Relaxed structures: P63/mcm Y5Si3(0001) on I4/mmm Mn2Au(110)

1 cell of Y5Si3(0001) on 3 of Mn2Au(110), with [2-1-10] along [3-3-1]; the film is strained by +0.2% and −4.0% in the plane and +1.2% along its normal. The learned potential PET-MAD placed the film on the substrate, for up to three pairs of terminations. DFT then relaxed up to 6 Å on each side of the interface, with the rest of the substrate held and the rest of the film rigid, and the same atoms of each slab alone.

The interface (15 Au, 30 Mn, 12 Si and 20 Y atoms), relaxed in r2SCAN+rVV10:
77
Lattice="-7.0134 -4.2267 0 7.0134 -4.2267 0 0 0 35.84" pbc="T T F"
Mn -2.338 -7.027 6.583
Mn 2.338 -7.027 6.583
Mn 0 -5.653 6.583
Au -2.338 -4.227 6.583
Au 2.338 -4.227 6.583
Mn 0 -2.801 6.583
Mn -2.338 -1.426 6.583
Mn 2.338 -1.426 6.583
Au 0 0 6.583
Mn 0 -7.027 8.921
Mn -2.338 -5.653 8.921
Mn 2.338 -5.653 8.921
Au -4.676 -4.227 8.921
Au 0 -4.227 8.921
Au 4.676 -4.227 8.921
Mn -2.338 -2.801 8.921
Mn 2.338 -2.801 8.921
Mn 0 -1.426 8.921
Mn -2.338 -7.027 11.258
Mn 2.338 -7.027 11.258
Mn 0 -5.653 11.258
Au -2.338 -4.227 11.258
Au 2.338 -4.227 11.258
Mn 0 -2.801 11.258
Mn -2.338 -1.426 11.258
Mn 2.338 -1.426 11.258
Au 0 0 11.258
Au -0.051 -4.271 13.507
Mn -0.051 -1.426 13.521
Mn -0.06 -7.048 13.57
Mn -2.397 -5.68 13.634
Mn -2.373 -2.776 13.563
Mn 2.268 -2.774 13.588
Mn 2.285 -5.691 13.656
Au -4.729 -4.216 13.716
Au 4.604 -4.217 13.693
Mn -0.096 -2.891 15.723
Mn -0.113 -5.607 15.867
Au -2.505 -4.198 15.854
Au 2.293 -4.207 15.877
Au -0.096 -0.13 15.857
Mn 4.549 -5.687 16.045
Mn 2.25 -1.461 16.099
Mn 4.618 -2.83 16.192
Mn 2.176 -7.06 16.285
Si -0.179 -7.159 17.923
Si -3.033 -2.25 18.427
Y -0.174 -1.82 18.414
Y -1.908 -4.903 18.528
Y 1.551 -4.881 18.532
Si 2.67 -2.227 18.538
Y -5.038 -3.855 19.686
Y 4.674 -3.9 19.672
Si -2.992 -5.582 21.362
Si 2.607 -5.577 21.397
Y -1.922 -2.887 21.44
Y 1.539 -2.885 21.447
Si -0.187 -0.58 21.467
Y -0.194 -5.974 21.616
Y -4.868 -3.905 23.042
Y 4.492 -3.907 23.041
Y -1.89 -4.933 24.61
Y 1.511 -4.93 24.615
Y -0.188 -1.84 24.593
Si -0.187 -7.237 24.681
Si 2.592 -2.25 24.682
Si -2.967 -2.246 24.688
Y -4.868 -3.918 26.274
Y 4.494 -3.919 26.273
Y -0.19 -5.989 27.745
Y -1.883 -2.893 27.704
Y 1.51 -2.888 27.706
Si -0.189 -0.502 27.945
Si -3.038 -5.627 27.975
Si 2.659 -5.628 27.961
Y -4.864 -3.907 29.472
Y 4.479 -3.913 29.473

The strained slab of P63/mcm Y5Si3(0001) alone (12 Si and 20 Y atoms), relaxed in r2SCAN+rVV10:
32
Lattice="-7.0134 -4.2267 0 7.0134 -4.2267 0 0 0 25.6" pbc="T T F"
Y -0.352 -1.781 7.138
Y -2.212 -5.179 7.242
Y 1.507 -5.179 7.243
Si -0.352 -7.264 7.303
Si -3.02 -2.478 7.361
Si 2.315 -2.478 7.359
Y -5.056 -4.078 8.632
Y 4.351 -4.076 8.632
Y -0.352 -6.154 10.336
Y -2.059 -3.047 10.298
Y 1.355 -3.048 10.299
Si -0.352 -0.721 10.345
Si -3.146 -5.749 10.352
Si 2.442 -5.749 10.35
Y -5.033 -4.067 11.959
Y 4.327 -4.069 11.958
Y -2.055 -5.095 13.527
Y 1.346 -5.092 13.532
Y -0.353 -2.002 13.51
Si -0.351 -7.399 13.598
Si -3.132 -2.408 13.605
Si 2.427 -2.412 13.599
Y -5.033 -4.08 15.191
Y 4.329 -4.081 15.19
Y -2.048 -3.055 16.621
Y 1.345 -3.05 16.623
Y -0.355 -6.151 16.663
Si -3.202 -5.789 16.892
Si 2.494 -5.79 16.878
Si -0.353 -0.664 16.862
Y -5.029 -4.069 18.389
Y 4.315 -4.075 18.39

The interface (15 Au, 30 Mn, 12 Si and 20 Y atoms), relaxed in r2SCAN+rVV10:
77
Lattice="-7.0134 -4.2267 0 7.0134 -4.2267 0 0 0 36" pbc="T T F"
Mn -2.338 -7.027 6.52
Mn 2.338 -7.027 6.52
Mn 0 -5.653 6.52
Au -2.338 -4.227 6.52
Au 2.338 -4.227 6.52
Mn 0 -2.801 6.52
Mn -2.338 -1.426 6.52
Mn 2.338 -1.426 6.52
Au 0 0 6.52
Mn 0 -7.027 8.858
Mn -2.338 -5.653 8.858
Mn 2.338 -5.653 8.858
Au -4.676 -4.227 8.858
Au 0 -4.227 8.858
Au 4.676 -4.227 8.858
Mn -2.338 -2.801 8.858
Mn 2.338 -2.801 8.858
Mn 0 -1.426 8.858
Mn -2.338 -7.027 11.196
Mn 2.338 -7.027 11.196
Mn 0 -5.653 11.196
Au -2.338 -4.227 11.196
Au 2.338 -4.227 11.196
Mn 0 -2.801 11.196
Mn -2.338 -1.426 11.196
Mn 2.338 -1.426 11.196
Au 0 0 11.196
Mn -2.328 -5.667 13.496
Mn 2.326 -5.667 13.496
Au -4.675 -4.235 13.503
Au 4.673 -4.235 13.503
Mn -2.346 -2.779 13.461
Mn 2.345 -2.779 13.461
Mn -0.001 -7.046 13.658
Au -0.001 -4.22 13.702
Mn -0.001 -1.444 13.678
Au -2.306 -4.182 15.739
Au 2.304 -4.183 15.74
Mn -4.694 -2.863 15.817
Mn 4.692 -2.863 15.817
Mn -2.31 -1.433 15.826
Mn 2.307 -1.434 15.825
Mn -0.001 -5.652 16.175
Au -0.001 -0.026 16.154
Mn -0.001 -2.833 16.38
Y -2.671 -5.239 18.262
Y 2.664 -5.24 18.262
Y -0.003 -7.635 18.95
Si -0.003 -4.576 19.389
Si -4.268 -3.661 20.084
Si 4.261 -3.661 20.084
Y -1.695 -2.188 20.112
Y 1.689 -2.188 20.111
Y -2.077 -5.343 21.467
Y 2.071 -5.343 21.467
Y -5.296 -4.248 23.082
Y 5.291 -4.248 23.082
Si -2.804 -2.718 23.064
Si 2.798 -2.718 23.062
Y -0.003 -3.099 23.349
Si -0.003 -6.157 23.362
Y -2.336 -5.262 24.794
Y 2.33 -5.26 24.795
Y -0.003 -7.401 26.369
Si -0.003 -4.354 26.38
Si -4.241 -3.606 26.41
Si 4.235 -3.604 26.412
Y -1.724 -2.064 26.382
Y 1.715 -2.061 26.382
Y -2.302 -5.261 28.079
Y 2.291 -5.252 28.077
Si -2.672 -2.623 29.334
Si 2.658 -2.624 29.344
Si -0.004 -6.311 29.433
Y 5.146 -4.159 29.445
Y -5.154 -4.156 29.453
Y -0.007 -3.308 29.533

The strained slab of P63/mcm Y5Si3(0001) alone (12 Si and 20 Y atoms), relaxed in r2SCAN+rVV10:
32
Lattice="-7.0134 -4.2267 0 7.0134 -4.2267 0 0 0 25.6" pbc="T T F"
Y -2.357 -5.343 7.167
Y 2.342 -5.339 7.167
Si -0.008 -4.471 8.632
Si -4.207 -3.651 8.604
Si 4.193 -3.652 8.608
Y -0.007 -7.414 9.022
Y -1.747 -2.157 9.007
Y 1.732 -2.157 9.008
Y -2.351 -5.324 10.374
Y 2.336 -5.327 10.374
Si -0.007 -6.244 11.996
Si -2.794 -2.773 11.992
Si 2.779 -2.773 11.989
Y -5.313 -4.321 12.093
Y 5.298 -4.321 12.091
Y -0.007 -3.198 12.097
Y -2.341 -5.334 13.647
Y 2.326 -5.332 13.648
Y -0.007 -7.473 15.221
Si -0.007 -4.426 15.233
Y -1.728 -2.136 15.234
Y 1.711 -2.132 15.235
Si -4.245 -3.678 15.263
Si 4.231 -3.676 15.265
Y -2.306 -5.332 16.931
Y 2.287 -5.324 16.929
Si -2.676 -2.695 18.187
Si 2.653 -2.696 18.197
Si -0.008 -6.383 18.286
Y -5.158 -4.228 18.305
Y 5.142 -4.231 18.298
Y -0.011 -3.379 18.386

The interface (15 Au, 30 Mn, 12 Si and 20 Y atoms), relaxed in r2SCAN+rVV10:
77
Lattice="-7.0134 -4.2267 0 7.0134 -4.2267 0 0 0 38.4" pbc="T T F"
Mn -2.338 -7.027 7.551
Mn 2.338 -7.027 7.551
Mn 0 -5.653 7.551
Au -2.338 -4.227 7.551
Au 2.338 -4.227 7.551
Mn 0 -2.801 7.551
Mn -2.338 -1.426 7.551
Mn 2.338 -1.426 7.551
Au 0 0 7.551
Mn 0 -7.027 9.889
Mn -2.338 -5.653 9.889
Mn 2.338 -5.653 9.889
Au -4.676 -4.227 9.889
Au 0 -4.227 9.889
Au 4.676 -4.227 9.889
Mn -2.338 -2.801 9.889
Mn 2.338 -2.801 9.889
Mn 0 -1.426 9.889
Mn -2.338 -7.027 12.226
Mn 2.338 -7.027 12.226
Mn 0 -5.653 12.226
Au -2.338 -4.227 12.226
Au 2.338 -4.227 12.226
Mn 0 -2.801 12.226
Mn -2.338 -1.426 12.226
Mn 2.338 -1.426 12.226
Au 0 0 12.226
Mn -2.433 -5.598 14.389
Au 4.597 -4.382 14.467
Mn -2.435 -2.858 14.54
Mn -0.112 -7.025 14.612
Mn 2.238 -5.681 14.587
Au -4.806 -4.249 14.647
Mn 2.242 -2.825 14.557
Mn -0.08 -1.498 14.623
Au -0.093 -4.257 14.776
Mn 4.449 -2.683 16.279
Au -2.538 -4.297 16.855
Au 2.084 -4.311 16.939
Au 6.693 -4.298 16.931
Mn 2.039 -7.126 17.03
Mn -2.609 -1.614 16.971
Mn 2.089 -1.445 17.048
Mn -0.303 -5.755 17.29
Mn -0.194 -2.859 17.298
Y 4.346 -3.361 18.62
Si 1.776 -2.425 19.496
Y -3.308 -4.175 19.645
Y 1.789 -5.403 19.77
Y -6.836 -4.321 19.873
Si -0.978 -5.852 20.131
Si 4.611 -5.663 20.332
Y -0.418 -3.273 21.363
Y 3.819 -3.057 21.541
Si -1.134 -0.691 22.859
Y -3.599 -2.216 23.049
Y -0.029 -6.443 23.077
Si -2.5 -4.861 23.108
Si 1.691 -4.128 23.184
Y 1.676 -1.032 23.233
Y -0.62 -3.209 24.71
Y 4.046 -3.207 24.711
Si 4.47 -5.755 26.327
Y 1.701 -5.368 26.256
Y -3.599 -4.226 26.285
Si 1.74 -2.304 26.326
Y 0.001 -0.005 26.29
Si -1.084 -5.8 26.363
Y -0.603 -3.204 27.828
Y 4.011 -3.226 28.045
Y -0.085 -6.442 29.345
Y 3.387 -6.351 29.318
Si -2.476 -4.76 29.447
Y 1.761 -1.106 29.393
Si -1.034 -0.774 29.507
Si 1.579 -4.108 29.553
Y -0.681 -3.2 30.993

The strained slab of P63/mcm Y5Si3(0001) alone (12 Si and 20 Y atoms), relaxed in r2SCAN+rVV10:
32
Lattice="-7.0134 -4.2267 0 7.0134 -4.2267 0 0 0 25.6" pbc="T T F"
Y 3.906 -3.413 6.47
Si 1.63 -2.507 7.877
Si -1.3 -6.101 8.016
Si 4.247 -5.862 7.96
Y 1.465 -5.479 8.139
Y -3.683 -4.408 8.148
Y -0.192 -0.305 8.195
Y -0.793 -3.401 9.463
Y 3.815 -3.409 9.653
Si -2.697 -5.062 11.148
Y -0.201 -6.626 11.208
Si 1.486 -4.322 11.181
Y -3.793 -2.393 11.21
Si -1.266 -0.869 11.164
Y 1.517 -1.269 11.261
Y -0.822 -3.414 12.802
Y 3.844 -3.411 12.802
Y 1.499 -5.573 14.347
Y -3.801 -4.431 14.376
Si 1.538 -2.508 14.417
Si -2.745 -1.733 14.418
Y -0.2 -0.209 14.381
Si -1.285 -6.004 14.455
Y -0.805 -3.409 15.919
Y 3.81 -3.43 16.136
Y -0.287 -6.646 17.436
Y -3.828 -2.329 17.409
Si -2.678 -4.964 17.538
Y 1.559 -1.311 17.484
Si 1.378 -4.312 17.644
Si -1.236 -0.978 17.598
Y -0.883 -3.405 19.084
